Relaxed surfaces of Li2MgSiTe4 (I-4)

Miller indices refer to the conventional cell with roughly a = 6.2 Å, c = 12.0 Å. A slab's termination, or an adsorbate's site, needn't be the most stable one. Unless it was free, the lattice is the bulk crystal's, which may come from another functional.

A (101) slab (6 Li, 3 Mg, 3 Si and 12 Te atoms), relaxed in r2SCAN+rVV10 with the first 10 atoms held:
24
Lattice="6.4008 0 0 -3.2004 6.7311 0 0 0 30.3935" pbc="T T F"
Li 0 6.293 11.971
Te 1.761 4.231 12.791
Mg 0 2.166 13.379
Te -1.701 6.708 14.198
Si 3.2 4.771 14.787
Te 4.64 2.805 15.429
Li 3.2 0.644 16.195
Te 1.701 5.339 16.73
Li 0 3.249 17.602
Te 1.761 1.187 18.422
Te 5.063 0.544 7.127
Mg 0.324 5.364 8.273
Te 1.544 2.918 8.44
Si -0.01 1.08 9.127
Te -1.802 5.828 9.925
Li 3.185 3.585 10.462
Te 4.909 1.624 11.145
Mg 3.249 5.782 18.901
Te -1.664 3.628 19.873
Si 3.201 1.697 20.43
Te 1.412 6.371 20.96
Li 0.34 3.956 21.59
Li 0.359 0.364 22.304
Te 2.143 2.256 22.628

A (112) slab (6 Li, 3 Mg, 3 Si and 12 Te atoms), relaxed in r2SCAN+rVV10 with the first 12 atoms held:
24
Lattice="7.4533 0 0 0 9.0521 0 0 0 24.926" pbc="T T F"
Te 6.038 2.305 10.461
Te 2.135 4.341 10.507
Te 2.084 0.185 10.574
Te 5.813 6.747 10.756
Li 1.956 0 13.272
Li 5.683 2.263 13.272
Mg 1.956 4.526 13.272
Si 5.683 6.789 13.272
Te 3.29 6.831 14.057
Te 6.84 8.867 14.103
Te 6.789 4.711 14.17
Te 3.065 2.221 14.352
Te 1.095 2.274 7.107
Si 0.987 2.269 9.454
Li 4.665 4.428 9.622
Li 1.005 6.782 9.988
Mg 4.693 0.076 10.053
Mg 6.095 0.58 16.64
Li 6.238 4.308 16.819
Li 3.235 6.697 16.802
Si 2.773 2.303 16.885
Te 0.392 2.339 17.745
Te 3.743 0.186 17.919
Te 3.808 4.282 17.982
